Relaxed crystal structures

TlTiWO5F (Ima2), relaxed in r2SCANh:
{"group": "Ima2", "cell": {"a": 7.221, "b": 10.156, "c": 7.373}, "sites": [["Tl", "4b", 0.25, 0.1394, 0], ["Ti", "4b", 0.25, 0.7305, 0.3557], ["W", "4a", 0, 0, 0.5884], ["O", "4b", 0.25, 0.0638, 0.6158], ["O", "8c", 0.0634, 0.622, 0.2988], ["O", "8c", 0.0658, 0.6266, 0.9331], ["F", "4b", 0.25, 0.6818, 0.6159]]}

Tl8Ti8W7TeO40F8 (C2), relaxed in r2SCANh:
{"group": "C2", "cell": {"a": 14.427, "b": 14.742, "c": 12.355, "beta": 125.03}, "sites": [["Tl", "4c", 0.1863, 0, 0.1335], ["Tl", "4c", 0.1883, 0.2484, 0.6379], ["Tl", "4c", 0.2015, 0.4995, 0.1478], ["Tl", "4c", 0.2014, 0.7473, 0.6467], ["Ti", "4c", 0.0118, 0.3238, 0.2672], ["Ti", "4c", 0.012, 0.5737, 0.7691], ["Ti", "4c", 0.0124, 0.8235, 0.2661], ["Ti", "4c", 0.0131, 0.073, 0.763], ["W", "2a", 0, 0.2012, 0], ["W", "2a", 0, 0.7043, 0], ["W", "2b", 0, 0.4546, 0.5], ["W", "4c", 0.2497, 0.2087, 0.0003], ["W", "4c", 0.2498, 0.459, 0.4998], ["Te", "2b", 0, 0.949, 0.5], ["O", "4c", 0.0262, 0.1001, 0.1217], ["O", "4c", 0.0284, 0.3514, 0.6219], ["O", "4c", 0.0293, 0.7851, 0.1264], ["O", "4c", 0.0296, 0.5337, 0.6264], ["O", "4c", 0.0296, 0.6034, 0.1223], ["O", "4c", 0.0305, 0.2817, 0.1268], ["O", "4c", 0.0319, 0.8534, 0.6228], ["O", "4c", 0.0356, 0.0358, 0.6289], ["O", "4c", 0.154, 0.0354, 0.3731], ["O", "4c", 0.1539, 0.2863, 0.8741], ["O", "4c", 0.1543, 0.7854, 0.8715], ["O", "4c", 0.1547, 0.5364, 0.3736], ["O", "4c", 0.1562, 0.8528, 0.3761], ["O", "4c", 0.1571, 0.4432, 0.5636], ["O", "4c", 0.1572, 0.6022, 0.8778], ["O", "4c", 0.1567, 0.6953, 0.0636], ["O", "4c", 0.1584, 0.1035, 0.8769], ["O", "4c", 0.158, 0.1921, 0.0657], ["O", "4c", 0.1581, 0.3528, 0.3769], ["O", "4c", 0.1588, 0.9427, 0.5679], ["F", "4c", 0.0323, 0.4439, 0.819], ["F", "4c", 0.0328, 0.6944, 0.3187], ["F", "4c", 0.0341, 0.1941, 0.32], ["F", "4c", 0.0343, 0.9433, 0.8195]]}

Tl8Ti8W7O34(SO6)F8 (C2), relaxed in r2SCANh:
{"group": "C2", "cell": {"a": 14.241, "b": 14.676, "c": 12.112, "beta": 124.35}, "sites": [["Tl", "4c", 0.1898, 0, 0.1443], ["Tl", "4c", 0.1899, 0.2537, 0.6365], ["Tl", "4c", 0.1957, 0.5035, 0.1422], ["Tl", "4c", 0.1971, 0.7522, 0.643], ["Ti", "4c", 0.0086, 0.8331, 0.2738], ["Ti", "4c", 0.0105, 0.5817, 0.7702], ["Ti", "4c", 0.0141, 0.3306, 0.2642], ["Ti", "4c", 0.0149, 0.0785, 0.7536], ["W", "2a", 0, 0.1977, 0], ["W", "2a", 0, 0.7214, 0], ["W", "2b", 0, 0.4612, 0.5], ["W", "4c", 0.2448, 0.9661, 0.5037], ["W", "4c", 0.2498, 0.2162, 0.002], ["S", "2b", 0, 0.9583, 0.5], ["O", "4c", 0.0207, 0.1002, 0.1225], ["O", "4c", 0.0258, 0.8008, 0.1279], ["O", "4c", 0.0264, 0.8739, 0.6083], ["O", "4c", 0.0273, 0.0324, 0.61], ["O", "4c", 0.0287, 0.3587, 0.6241], ["O", "4c", 0.0311, 0.5415, 0.6288], ["O", "4c", 0.0334, 0.2818, 0.1275], ["O", "4c", 0.0329, 0.6185, 0.1233], ["O", "4c", 0.1425, 0.9536, 0.5593], ["O", "4c", 0.1524, 0.2965, 0.8809], ["O", "4c", 0.1539, 0.044, 0.3736], ["O", "4c", 0.1553, 0.8589, 0.3799], ["O", "4c", 0.1574, 0.6064, 0.8856], ["O", "4c", 0.1573, 0.7125, 0.0649], ["O", "4c", 0.1569, 0.7906, 0.8609], ["O", "4c", 0.1576, 0.4511, 0.5599], ["O", "4c", 0.1585, 0.5431, 0.3673], ["O", "4c", 0.1587, 0.1148, 0.8624], ["O", "4c", 0.1589, 0.189, 0.0678], ["O", "4c", 0.1619, 0.3603, 0.3715], ["F", "4c", 0.0275, 0.4517, 0.8231], ["F", "4c", 0.0298, 0.7027, 0.3235], ["F", "4c", 0.0351, 0.201, 0.3267], ["F", "4c", 0.0429, 0.9507, 0.8177]]}

NaTl7Ti8W8O40F8 (Cm), relaxed in r2SCANh:
{"group": "Cm", "cell": {"a": 14.754, "b": 14.431, "c": 12.529, "beta": 125.87}, "sites": [["Na", "2a", 0, 0, 0], ["Tl", "2a", 0.2247, 0, 0.8455], ["Tl", "2a", 0.5851, 0, 0.0646], ["Tl", "2a", 0.708, 0, 0.8268], ["Tl", "4b", 0.0837, 0.2501, 0.5617], ["Tl", "4b", 0.2211, 0.2476, 0.3359], ["Ti", "2a", 0.1962, 0, 0.4323], ["Ti", "2a", 0.4654, 0, 0.4715], ["Ti", "2a", 0.6968, 0, 0.4332], ["Ti", "2a", 0.9665, 0, 0.472], ["Ti", "4b", 0.1971, 0.25, 0.9334], ["Ti", "4b", 0.4672, 0.2518, 0.9731], ["W", "4b", 0.4471, 0.1254, 0.7031], ["W", "4b", 0.4478, 0.3752, 0.2028], ["W", "4b", 0.4484, 0.3752, 0.7026], ["W", "4b", 0.4485, 0.1251, 0.2026], ["O", "2a", 0.4314, 0, 0.1389], ["O", "2a", 0.494, 0, 0.7675], ["O", "2a", 0.9288, 0, 0.1383], ["O", "2a", 0.9943, 0, 0.7695], ["O", "4b", 0.1137, 0.0939, 0.3265], ["O", "4b", 0.1144, 0.1571, 0.8244], ["O", "4b", 0.1138, 0.3435, 0.8254], ["O", "4b", 0.1148, 0.4066, 0.3252], ["O", "4b", 0.307, 0.092, 0.5771], ["O", "4b", 0.3074, 0.3415, 0.0773], ["O", "4b", 0.3081, 0.1576, 0.0758], ["O", "4b", 0.3078, 0.4082, 0.5774], ["O", "4b", 0.4297, 0.2501, 0.6397], ["O", "4b", 0.4332, 0.1586, 0.8299], ["O", "4b", 0.4334, 0.4081, 0.3297], ["O", "4b", 0.4345, 0.0924, 0.3298], ["O", "4b", 0.4345, 0.3439, 0.831], ["O", "4b", 0.4918, 0.3463, 0.0796], ["O", "4b", 0.4923, 0.4069, 0.5816], ["O", "4b", 0.4926, 0.0931, 0.5816], ["O", "4b", 0.4938, 0.1582, 0.0821], ["O", "4b", 0.4938, 0.2502, 0.2663], ["F", "2a", 0.1206, 0, 0.5215], ["F", "2a", 0.3031, 0, 0.3858], ["F", "2a", 0.6206, 0, 0.5211], ["F", "2a", 0.8032, 0, 0.3854], ["F", "4b", 0.1212, 0.2496, 0.0214], ["F", "4b", 0.3033, 0.2511, 0.8853]]}

Tl8ZrTi7W8O40F8 (Cm), relaxed in r2SCANh:
{"group": "Cm", "cell": {"a": 14.858, "b": 14.473, "c": 12.596, "beta": 125.97}, "sites": [["Tl", "2a", 0, 0, 0], ["Tl", "2a", 0.146, 0, 0.7891], ["Tl", "2a", 0.4919, 0, 0.9916], ["Tl", "2a", 0.6414, 0, 0.7831], ["Tl", "4b", 0.0033, 0.2541, 0.5121], ["Tl", "4b", 0.1406, 0.2503, 0.2846], ["Zr", "2a", 0.0211, 0, 0.4088], ["Ti", "2a", 0.2594, 0, 0.3746], ["Ti", "2a", 0.5257, 0, 0.4141], ["Ti", "2a", 0.7503, 0, 0.3717], ["Ti", "4b", 0.0245, 0.2468, 0.9106], ["Ti", "4b", 0.2585, 0.2498, 0.8761], ["W", "4b", 0.2671, 0.3738, 0.1389], ["W", "4b", 0.2741, 0.3751, 0.6444], ["W", "4b", 0.2755, 0.1249, 0.1444], ["W", "4b", 0.2757, 0.125, 0.6438], ["O", "2a", 0.231, 0, 0.0806], ["O", "2a", 0.2983, 0, 0.7094], ["O", "2a", 0.7259, 0, 0.0803], ["O", "2a", 0.7903, 0, 0.7078], ["O", "4b", 0.1058, 0.3413, 0.0211], ["O", "4b", 0.1078, 0.407, 0.5219], ["O", "4b", 0.1093, 0.155, 0.0198], ["O", "4b", 0.115, 0.0993, 0.5342], ["O", "4b", 0.2274, 0.4069, 0.2649], ["O", "4b", 0.2293, 0.3423, 0.7644], ["O", "4b", 0.2321, 0.093, 0.2664], ["O", "4b", 0.232, 0.251, 0.5827], ["O", "4b", 0.2393, 0.156, 0.775], ["O", "4b", 0.2839, 0.3435, 0.0146], ["O", "4b", 0.2848, 0.4085, 0.5159], ["O", "4b", 0.2882, 0.2496, 0.2048], ["O", "4b", 0.2893, 0.092, 0.5172], ["O", "4b", 0.2918, 0.1593, 0.0205], ["O", "4b", 0.4101, 0.4028, 0.2673], ["O", "4b", 0.415, 0.0926, 0.2716], ["O", "4b", 0.4159, 0.1608, 0.7706], ["O", "4b", 0.4156, 0.345, 0.7706], ["F", "2a", 0.1035, 0, 0.3204], ["F", "2a", 0.4211, 0, 0.4634], ["F", "2a", 0.5982, 0, 0.3237], ["F", "2a", 0.9141, 0, 0.465], ["F", "4b", 0.1032, 0.2477, 0.8267], ["F", "4b", 0.4212, 0.2556, 0.9629]]}

Tl7AuTi8W8O40F8 (Cm), no spin, relaxed in r2SCANh:
{"group": "Cm", "cell": {"a": 14.749, "b": 14.401, "c": 12.68, "beta": 126.46}, "sites": [["Au", "2a", 0.0091, 0, 0.0372], ["Tl", "2a", 0.2256, 0, 0.8583], ["Tl", "2a", 0.5815, 0, 0.0614], ["Tl", "2a", 0.7332, 0, 0.8495], ["Tl", "4b", 0.0914, 0.2517, 0.5779], ["Tl", "4b", 0.2262, 0.2482, 0.3433], ["Ti", "2a", 0.1985, 0, 0.4356], ["Ti", "2a", 0.466, 0, 0.4738], ["Ti", "2a", 0.6977, 0, 0.4336], ["Ti", "2a", 0.9688, 0, 0.4797], ["Ti", "4b", 0.198, 0.25, 0.9356], ["Ti", "4b", 0.4671, 0.2556, 0.9735], ["W", "4b", 0.4484, 0.1257, 0.7052], ["W", "4b", 0.4475, 0.3746, 0.2145], ["W", "4b", 0.4475, 0.375, 0.7038], ["W", "4b", 0.45, 0.1242, 0.2036], ["O", "2a", 0.4326, 0, 0.1368], ["O", "2a", 0.4926, 0, 0.7661], ["O", "2a", 0.9163, 0, 0.1536], ["O", "2a", 0.9913, 0, 0.7659], ["O", "4b", 0.1095, 0.0928, 0.3261], ["O", "4b", 0.1129, 0.1573, 0.8256], ["O", "4b", 0.1147, 0.3439, 0.8254], ["O", "4b", 0.1151, 0.4066, 0.3222], ["O", "4b", 0.3062, 0.0922, 0.5756], ["O", "4b", 0.3089, 0.3385, 0.0797], ["O", "4b", 0.3087, 0.1566, 0.0736], ["O", "4b", 0.306, 0.4075, 0.573], ["O", "4b", 0.4298, 0.2495, 0.6388], ["O", "4b", 0.4335, 0.1594, 0.8291], ["O", "4b", 0.4293, 0.4013, 0.3365], ["O", "4b", 0.4334, 0.0922, 0.3263], ["O", "4b", 0.4274, 0.3409, 0.8231], ["O", "4b", 0.4907, 0.3571, 0.0726], ["O", "4b", 0.4948, 0.4068, 0.5856], ["O", "4b", 0.4911, 0.0933, 0.5798], ["O", "4b", 0.4938, 0.1634, 0.0815], ["O", "4b", 0.4965, 0.2499, 0.2667], ["F", "2a", 0.1193, 0, 0.5194], ["F", "2a", 0.3011, 0, 0.3852], ["F", "2a", 0.6199, 0, 0.5179], ["F", "2a", 0.804, 0, 0.3873], ["F", "4b", 0.1208, 0.2481, 0.0199], ["F", "4b", 0.3021, 0.2518, 0.885]]}

Tl7AgTi8W8O40F8 (Cm), relaxed in r2SCANh:
{"group": "Cm", "cell": {"a": 14.746, "b": 14.427, "c": 12.551, "beta": 125.92}, "sites": [["Tl", "2a", 0, 0, 0], ["Tl", "2a", 0.1468, 0, 0.7868], ["Tl", "2a", 0.5077, 0, 0.0179], ["Tl", "4b", 0.0128, 0.2534, 0.5161], ["Tl", "4b", 0.1466, 0.2505, 0.2851], ["Ag", "2a", 0.6241, 0, 0.8692], ["Ti", "2a", 0.1202, 0, 0.3778], ["Ti", "2a", 0.3909, 0, 0.4196], ["Ti", "2a", 0.6201, 0, 0.3791], ["Ti", "2a", 0.8909, 0, 0.4189], ["Ti", "4b", 0.1201, 0.2526, 0.8785], ["Ti", "4b", 0.3894, 0.25, 0.9174], ["W", "4b", 0.3689, 0.1251, 0.6464], ["W", "4b", 0.3704, 0.1252, 0.1479], ["W", "4b", 0.3724, 0.3749, 0.1496], ["W", "4b", 0.3726, 0.3752, 0.6487], ["O", "2a", 0.3529, 0, 0.084], ["O", "2a", 0.4114, 0, 0.7102], ["O", "2a", 0.8516, 0, 0.0834], ["O", "2a", 0.9197, 0, 0.7134], ["O", "4b", 0.0371, 0.0932, 0.2691], ["O", "4b", 0.0377, 0.4068, 0.2701], ["O", "4b", 0.0386, 0.1592, 0.7699], ["O", "4b", 0.0387, 0.3483, 0.7744], ["O", "4b", 0.228, 0.0928, 0.5205], ["O", "4b", 0.2302, 0.1591, 0.0223], ["O", "4b", 0.2302, 0.3439, 0.023], ["O", "4b", 0.2318, 0.4076, 0.5224], ["O", "4b", 0.355, 0.1592, 0.7731], ["O", "4b", 0.3548, 0.2498, 0.5854], ["O", "4b", 0.3569, 0.0919, 0.2748], ["O", "4b", 0.3582, 0.408, 0.276], ["O", "4b", 0.3595, 0.3425, 0.7763], ["O", "4b", 0.4131, 0.0939, 0.5253], ["O", "4b", 0.4151, 0.156, 0.0258], ["O", "4b", 0.4156, 0.3426, 0.0269], ["O", "4b", 0.417, 0.2499, 0.2122], ["O", "4b", 0.4174, 0.4066, 0.5277], ["F", "2a", 0.0444, 0, 0.4658], ["F", "2a", 0.2263, 0, 0.3307], ["F", "2a", 0.5438, 0, 0.4656], ["F", "2a", 0.727, 0, 0.3313], ["F", "4b", 0.0441, 0.2511, 0.9667], ["F", "4b", 0.2262, 0.2512, 0.8306]]}

Tl8HfTi7W8O40F8 (Cm), relaxed in r2SCANh:
{"group": "Cm", "cell": {"a": 14.842, "b": 14.472, "c": 12.599, "beta": 126.03}, "sites": [["Tl", "2a", 0, 0, 0], ["Tl", "2a", 0.145, 0, 0.788], ["Tl", "2a", 0.4917, 0, 0.9916], ["Tl", "2a", 0.6418, 0, 0.7837], ["Tl", "4b", 0.0034, 0.2536, 0.5122], ["Tl", "4b", 0.1409, 0.2504, 0.2852], ["Hf", "2a", 0.021, 0, 0.4089], ["Ti", "2a", 0.2602, 0, 0.3761], ["Ti", "2a", 0.5264, 0, 0.4151], ["Ti", "2a", 0.7517, 0, 0.3735], ["Ti", "4b", 0.0249, 0.2474, 0.9118], ["Ti", "4b", 0.259, 0.2498, 0.8772], ["W", "4b", 0.2684, 0.3738, 0.1406], ["W", "4b", 0.275, 0.3751, 0.6457], ["W", "4b", 0.2758, 0.125, 0.1454], ["W", "4b", 0.2756, 0.1248, 0.6445], ["O", "2a", 0.2311, 0, 0.0818], ["O", "2a", 0.299, 0, 0.7109], ["O", "2a", 0.7275, 0, 0.0824], ["O", "2a", 0.7914, 0, 0.7094], ["O", "4b", 0.1071, 0.3417, 0.023], ["O", "4b", 0.1088, 0.407, 0.5232], ["O", "4b", 0.11, 0.1556, 0.0216], ["O", "4b", 0.1154, 0.099, 0.535], ["O", "4b", 0.229, 0.4069, 0.2671], ["O", "4b", 0.2303, 0.3425, 0.766], ["O", "4b", 0.2325, 0.093, 0.2679], ["O", "4b", 0.2326, 0.2511, 0.5838], ["O", "4b", 0.2392, 0.156, 0.7758], ["O", "4b", 0.2855, 0.3434, 0.0167], ["O", "4b", 0.2866, 0.4085, 0.518], ["O", "4b", 0.2903, 0.0921, 0.5188], ["O", "4b", 0.2896, 0.2497, 0.2067], ["O", "4b", 0.2924, 0.1591, 0.0218], ["O", "4b", 0.4119, 0.4032, 0.2695], ["O", "4b", 0.4156, 0.0924, 0.273], ["O", "4b", 0.4163, 0.1607, 0.7724], ["O", "4b", 0.4166, 0.3448, 0.7725], ["F", "2a", 0.1038, 0, 0.3229], ["F", "2a", 0.422, 0, 0.4649], ["F", "2a", 0.5993, 0, 0.3252], ["F", "2a", 0.9165, 0, 0.4664], ["F", "4b", 0.1038, 0.2483, 0.8282], ["F", "4b", 0.422, 0.255, 0.9646]]}

LiTl7Ti8W8O40F8 (Cm), relaxed in r2SCANh:
{"group": "Cm", "cell": {"a": 14.751, "b": 14.413, "c": 12.555, "beta": 125.89}, "sites": [["Li", "2a", 0, 0, 0], ["Tl", "2a", 0.0578, 0, 0.7609], ["Tl", "2a", 0.4194, 0, 0.9914], ["Tl", "2a", 0.5655, 0, 0.7794], ["Tl", "4b", 0.0589, 0.2482, 0.2736], ["Tl", "4b", 0.4239, 0.2509, 0.5013], ["Ti", "2a", 0.1785, 0, 0.3651], ["Ti", "2a", 0.4486, 0, 0.4055], ["Ti", "2a", 0.6774, 0, 0.3642], ["Ti", "2a", 0.9485, 0, 0.404], ["Ti", "4b", 0.1786, 0.2504, 0.8652], ["Ti", "4b", 0.4486, 0.2557, 0.9057], ["W", "4b", 0.1945, 0.3756, 0.1334], ["W", "4b", 0.1963, 0.3753, 0.6338], ["W", "4b", 0.1987, 0.1257, 0.6359], ["W", "4b", 0.2003, 0.1262, 0.1372], ["O", "2a", 0.1548, 0, 0.0722], ["O", "2a", 0.2154, 0, 0.6989], ["O", "2a", 0.6464, 0, 0.0681], ["O", "2a", 0.7137, 0, 0.6965], ["O", "4b", 0.0287, 0.1476, 0.0091], ["O", "4b", 0.0304, 0.0931, 0.5125], ["O", "4b", 0.0296, 0.3385, 0.0136], ["O", "4b", 0.0303, 0.4062, 0.5126], ["O", "4b", 0.1504, 0.4066, 0.2549], ["O", "4b", 0.1506, 0.2497, 0.5704], ["O", "4b", 0.1517, 0.3429, 0.7553], ["O", "4b", 0.1534, 0.1564, 0.7571], ["O", "4b", 0.1548, 0.0933, 0.2575], ["O", "4b", 0.2078, 0.3427, 0.0061], ["O", "4b", 0.21, 0.4077, 0.5065], ["O", "4b", 0.212, 0.0921, 0.5087], ["O", "4b", 0.2135, 0.1593, 0.0101], ["O", "4b", 0.2138, 0.2496, 0.1981], ["O", "4b", 0.3351, 0.408, 0.259], ["O", "4b", 0.337, 0.3423, 0.7585], ["O", "4b", 0.3384, 0.1593, 0.7617], ["O", "4b", 0.3401, 0.0925, 0.2618], ["F", "2a", 0.0246, 0, 0.3171], ["F", "2a", 0.3424, 0, 0.4526], ["F", "2a", 0.524, 0, 0.3169], ["F", "2a", 0.8409, 0, 0.4511], ["F", "4b", 0.0244, 0.2475, 0.8174], ["F", "4b", 0.3417, 0.2528, 0.9523]]}

Tl8Ti8W7SeO40F8 (C2), relaxed in r2SCANh:
{"group": "C2", "cell": {"a": 14.336, "b": 14.709, "c": 12.24, "beta": 124.73}, "sites": [["Tl", "4c", 0.1881, 0, 0.1386], ["Tl", "4c", 0.1887, 0.2505, 0.637], ["Tl", "4c", 0.1965, 0.7509, 0.6427], ["Tl", "4c", 0.2013, 0.5008, 0.1492], ["Ti", "4c", 0.0115, 0.5772, 0.77], ["Ti", "4c", 0.0108, 0.8279, 0.2697], ["Ti", "4c", 0.0129, 0.3268, 0.266], ["Ti", "4c", 0.0136, 0.0754, 0.7586], ["W", "2a", 0, 0.1996, 0], ["W", "2a", 0, 0.7122, 0], ["W", "2b", 0, 0.4578, 0.5], ["W", "4c", 0.2477, 0.9622, 0.5018], ["W", "4c", 0.2498, 0.212, 0.0011], ["Se", "2b", 0, 0.9532, 0.5], ["O", "4c", 0.0236, 0.0996, 0.1222], ["O", "4c", 0.0284, 0.3547, 0.6228], ["O", "4c", 0.0276, 0.7924, 0.1271], ["O", "4c", 0.0303, 0.5374, 0.6276], ["O", "4c", 0.0297, 0.8627, 0.6158], ["O", "4c", 0.0312, 0.6104, 0.1228], ["O", "4c", 0.0322, 0.0337, 0.6196], ["O", "4c", 0.0317, 0.2814, 0.1271], ["O", "4c", 0.151, 0.9473, 0.5642], ["O", "4c", 0.1531, 0.2911, 0.8774], ["O", "4c", 0.1539, 0.0394, 0.3736], ["O", "4c", 0.1556, 0.7876, 0.8661], ["O", "4c", 0.1559, 0.8555, 0.3778], ["O", "4c", 0.1573, 0.4468, 0.5618], ["O", "4c", 0.1566, 0.5394, 0.3705], ["O", "4c", 0.157, 0.7034, 0.0642], ["O", "4c", 0.1584, 0.1087, 0.8692], ["O", "4c", 0.1582, 0.1901, 0.0664], ["O", "4c", 0.1576, 0.6038, 0.8817], ["O", "4c", 0.16, 0.3563, 0.3742], ["F", "4c", 0.03, 0.4473, 0.8209], ["F", "4c", 0.0312, 0.6982, 0.3209], ["F", "4c", 0.0345, 0.1971, 0.3235], ["F", "4c", 0.0382, 0.9465, 0.8186]]}

TlTiWO5F (Ima2), relaxed in HSEsol:
{"group": "Ima2", "cell": {"a": 7.192, "b": 10.084, "c": 7.337}, "sites": [["Tl", "4b", 0.25, 0.1435, 0], ["Ti", "4b", 0.25, 0.7311, 0.3641], ["W", "4a", 0, 0, 0.5975], ["O", "4b", 0.25, 0.0643, 0.6241], ["O", "8c", 0.064, 0.6218, 0.3066], ["O", "8c", 0.0666, 0.6268, 0.9418], ["F", "4b", 0.25, 0.6824, 0.6241]]}

Tl7AgTi8W8O40F8 (Cm), relaxed in HSEsol:
{"group": "Cm", "cell": {"a": 14.671, "b": 14.368, "c": 12.469, "beta": 125.98}, "sites": [["Tl", "2a", 0, 0, 0], ["Tl", "2a", 0.152, 0, 0.7964], ["Tl", "2a", 0.5108, 0, 0.023], ["Tl", "4b", 0.0147, 0.253, 0.5187], ["Tl", "4b", 0.1516, 0.2503, 0.2943], ["Ag", "2a", 0.6272, 0, 0.8824], ["Ti", "2a", 0.1278, 0, 0.3838], ["Ti", "2a", 0.3976, 0, 0.4241], ["Ti", "2a", 0.6276, 0, 0.3852], ["Ti", "2a", 0.8977, 0, 0.4235], ["Ti", "4b", 0.1274, 0.2528, 0.8843], ["Ti", "4b", 0.3963, 0.25, 0.9221], ["W", "4b", 0.3763, 0.1251, 0.6517], ["W", "4b", 0.3778, 0.1253, 0.1532], ["W", "4b", 0.3799, 0.375, 0.1549], ["W", "4b", 0.3801, 0.3752, 0.654], ["O", "2a", 0.3599, 0, 0.0886], ["O", "2a", 0.4181, 0, 0.7158], ["O", "2a", 0.8586, 0, 0.0886], ["O", "2a", 0.927, 0, 0.7193], ["O", "4b", 0.0439, 0.0929, 0.2743], ["O", "4b", 0.0445, 0.4072, 0.2751], ["O", "4b", 0.0453, 0.1596, 0.7749], ["O", "4b", 0.0451, 0.3482, 0.7797], ["O", "4b", 0.2351, 0.0924, 0.5254], ["O", "4b", 0.2374, 0.1596, 0.0273], ["O", "4b", 0.2372, 0.3435, 0.0283], ["O", "4b", 0.239, 0.4081, 0.5276], ["O", "4b", 0.3615, 0.2498, 0.5901], ["O", "4b", 0.3619, 0.1598, 0.7782], ["O", "4b", 0.3641, 0.0913, 0.2801], ["O", "4b", 0.3655, 0.4084, 0.2817], ["O", "4b", 0.367, 0.3422, 0.782], ["O", "4b", 0.4199, 0.0936, 0.5306], ["O", "4b", 0.4222, 0.1561, 0.0312], ["O", "4b", 0.4224, 0.3423, 0.0324], ["O", "4b", 0.4243, 0.2499, 0.2181], ["O", "4b", 0.4244, 0.4069, 0.5333], ["F", "2a", 0.0512, 0, 0.4707], ["F", "2a", 0.2334, 0, 0.3363], ["F", "2a", 0.5505, 0, 0.4704], ["F", "2a", 0.7343, 0, 0.3372], ["F", "4b", 0.0508, 0.2511, 0.9715], ["F", "4b", 0.2334, 0.2515, 0.8364]]}
